Relaxed point defects in Bi3SbS6 (P21/m)

Each is one defect in a periodic cell, named by the atoms that it adds and removes. Nearby atoms may have rearranged, and its site needn't be the most stable one. Unless it was free, the lattice is the bulk crystal's, which may come from another functional.

S in place of one Sb atom (Bi18S37Sb5, charge -1), loosely relaxed in r2SCAN+rVV10:
60
Lattice="-11.7041 0 -0.0161 3.5487 0 -11.1833 0 -11.8898 0" pbc="T T T"
Sb 1.194 -6.738 -11.104
Sb 1.498 -2.821 -10.942
S -3.803 -10.754 -10.489
S 1.401 -10.331 -10.495
S -3.889 -6.727 -10.456
S -3.716 -2.722 -10.374
S 2.581 -8.719 -10.029
S 2.632 -4.92 -10
Bi -2.027 -8.739 -9.569
S 2.979 -1.36 -9.63
Bi -1.907 -0.86 -9.583
Bi -1.975 -4.803 -9.502
S 0.034 -10.516 -8.959
S -0.129 -6.773 -8.968
S -0.086 -2.824 -8.942
S -6.354 -11.017 -8.272
S -6.454 -7.067 -8.208
S -6.284 -3.215 -8.141
Bi -8.87 -11.12 -7.566
Bi -8.843 -3.103 -7.526
Bi -8.952 -7.068 -7.313
S -2.892 -9.02 -6.815
S -2.905 -5.067 -6.788
S -2.872 -1.104 -6.816
Bi -5.65 -9.054 -6.408
Bi -5.595 -1.147 -6.396
Bi -5.667 -5.143 -6.324
S -8.421 -1.111 -5.776
S -8.428 -9.13 -5.734
S -8.392 -5.171 -5.599
S 0.263 -10.992 -5.525
S 0.299 -7.043 -5.474
S 0.31 -3.086 -5.484
Bi -2.492 -11.013 -4.845
Bi -2.496 -7.079 -4.818
Bi -2.47 -3.093 -4.836
S -5.252 -11.055 -4.458
S -5.201 -7.184 -4.357
S -5.24 -3.089 -4.411
Bi 0.736 -9.073 -3.762
Bi 0.737 -1.123 -3.759
Bi 0.782 -5.079 -3.724
S -1.771 -9.03 -2.978
S -1.766 -5.052 -2.99
S -1.768 -1.071 -3.01
S -8.111 -8.801 -2.306
S -8.092 -0.864 -2.296
S -8.162 -4.745 -2.224
Bi -6.173 -10.784 -1.761
Bi -6.24 -6.778 -1.741
Bi -6.178 -2.784 -1.698
S -10.898 -2.872 -1.323
S -10.869 -10.864 -1.207
S -10.855 -6.895 -1.236
S -4.509 -8.69 -0.835
S -4.423 -4.812 -0.794
S -4.385 -0.815 -0.834
Sb -9.421 -8.969 -0.213
Sb -9.528 -5 -0.179
Sb -9.54 -0.975 -0.228

S in place of one Sb atom (Bi18S37Sb5, charge -3), loosely relaxed in r2SCAN+rVV10:
60
Lattice="-11.7041 0 -0.0161 3.5487 0 -11.1833 0 -11.8898 0" pbc="T T T"
Sb 1.535 -6.981 -10.978
Sb 1.535 -2.807 -10.939
S 1.06 -10.99 -10.589
S -3.81 -10.881 -10.454
S -3.903 -6.813 -10.416
S -3.932 -3.114 -10.447
S 2.662 -4.905 -10.038
S 3.064 -8.442 -9.69
S -8.543 -1.474 -9.651
Bi -2.019 -8.907 -9.564
Bi -2.065 -1.011 -9.561
Bi -1.858 -4.949 -9.524
S -0.215 -10.932 -9.045
S -0.048 -6.974 -8.967
S -0.066 -2.882 -8.951
S -6.335 -10.89 -8.369
Bi -8.93 -10.95 -8.075
S -6.273 -6.786 -8.02
S -6.266 -3.161 -8.003
Bi -8.854 -6.922 -7.425
Bi -8.849 -3.037 -7.384
S -2.932 -8.933 -6.806
S -2.914 -4.94 -6.782
S -2.916 -0.96 -6.803
Bi -5.718 -8.95 -6.372
Bi -5.701 -0.971 -6.376
Bi -5.653 -4.969 -6.119
S -8.522 -9.057 -5.953
S -8.504 -0.886 -5.929
S 0.195 -10.883 -5.54
S 0.334 -6.907 -5.471
S -8.35 -4.969 -5.476
S 0.334 -2.973 -5.468
Bi -2.484 -10.888 -4.834
Bi -2.447 -6.945 -4.843
Bi -2.447 -2.956 -4.838
S -5.309 -10.914 -4.439
S -5.152 -7.152 -4.292
S -5.157 -2.778 -4.319
Bi 0.752 -8.924 -3.77
Bi 0.74 -0.966 -3.755
Bi 0.818 -4.946 -3.694
S -1.76 -8.909 -2.998
S -1.77 -4.951 -3.001
S -1.768 -0.978 -2.992
S -8.122 -8.918 -2.313
S -8.188 -4.986 -2.252
S -8.119 -0.977 -2.337
Bi -6.235 -10.903 -1.734
Bi -6.194 -6.959 -1.699
Bi -6.232 -2.964 -1.716
S -10.9 -7.053 -1.366
S -10.9 -2.852 -1.385
S -10.965 -10.902 -1.212
S -4.497 -8.877 -0.817
S -4.419 -4.938 -0.814
S -4.555 -1.055 -0.832
Sb -9.591 -8.94 -0.253
Sb -9.58 -1.008 -0.274
Sb -9.274 -5.01 -0.083

S in place of one Sb atom (Bi18S37Sb5, charge -2, atomic moments summing to 0.7 μB), loosely relaxed in r2SCAN+rVV10:
60
Lattice="-11.7041 0 -0.0161 3.5487 0 -11.1833 0 -11.8898 0" pbc="T T T"
Sb 1.511 -6.967 -10.98
Sb 1.476 -2.919 -10.971
S 1.113 -10.964 -10.445
S -3.803 -10.899 -10.435
S -3.87 -6.865 -10.436
S -3.886 -3.093 -10.449
S 2.684 -4.929 -9.984
S 2.981 -8.503 -9.743
S 2.95 -1.362 -9.74
Bi -2.047 -8.902 -9.587
Bi -2.067 -1.025 -9.583
Bi -1.874 -4.963 -9.525
S -0.064 -6.984 -8.975
S -0.085 -2.931 -8.96
S -0.18 -10.937 -8.93
S -6.341 -10.89 -8.31
S -6.298 -6.837 -8.101
S -6.318 -3.064 -8.117
Bi -8.883 -10.896 -7.767
Bi -8.873 -6.934 -7.471
Bi -8.881 -2.99 -7.454
S -2.911 -8.926 -6.806
S -2.899 -4.942 -6.797
S -2.899 -0.965 -6.799
Bi -5.661 -8.927 -6.369
Bi -5.658 -0.979 -6.372
Bi -5.667 -4.948 -6.253
S -8.476 -9.003 -5.854
S -8.469 -0.911 -5.856
S -8.37 -4.957 -5.594
S 0.224 -10.886 -5.5
S 0.318 -6.922 -5.489
S 0.317 -2.96 -5.484
Bi -2.491 -10.894 -4.813
Bi -2.46 -6.927 -4.843
Bi -2.463 -2.968 -4.84
S -5.287 -10.906 -4.428
S -5.19 -7.043 -4.354
S -5.188 -2.855 -4.36
Bi 0.749 -8.911 -3.753
Bi 0.815 -4.944 -3.747
Bi 0.743 -0.976 -3.743
S -1.763 -8.906 -2.991
S -1.743 -4.954 -3.002
S -1.77 -0.986 -2.987
S -8.118 -8.93 -2.288
S -8.132 -4.972 -2.289
S -8.118 -0.99 -2.292
Bi -6.237 -10.907 -1.731
Bi -6.183 -6.963 -1.719
Bi -6.193 -2.964 -1.719
S -10.858 -7.007 -1.338
S -10.87 -2.923 -1.346
S -10.96 -10.917 -1.217
S -4.475 -8.9 -0.819
S -4.412 -4.954 -0.823
S -4.501 -1.035 -0.819
Sb -9.6 -8.942 -0.234
Sb -9.301 -4.99 -0.154
Sb -9.598 -1.016 -0.247
